Relaxed crystal structures

Ir2FeAl (Fm-3m), relaxed in r2SCAN:
{"group": "Fm-3m", "cell": {"a": 6.004}, "sites": [["Ir", "8c", 0.25, 0.25, 0.25], ["Fe", "4a", 0, 0, 0], ["Al", "4b", 0.5, 0.5, 0.5]]}

Rh2CoAl (Fm-3m), relaxed in r2SCAN:
{"group": "Fm-3m", "cell": {"a": 5.924}, "sites": [["Rh", "8c", 0.25, 0.25, 0.25], ["Co", "4a", 0, 0, 0], ["Al", "4b", 0.5, 0.5, 0.5]]}

Ir2CoAl (Fm-3m), relaxed in r2SCAN:
{"group": "Fm-3m", "cell": {"a": 5.953}, "sites": [["Ir", "8c", 0.25, 0.25, 0.25], ["Co", "4a", 0, 0, 0], ["Al", "4b", 0.5, 0.5, 0.5]]}
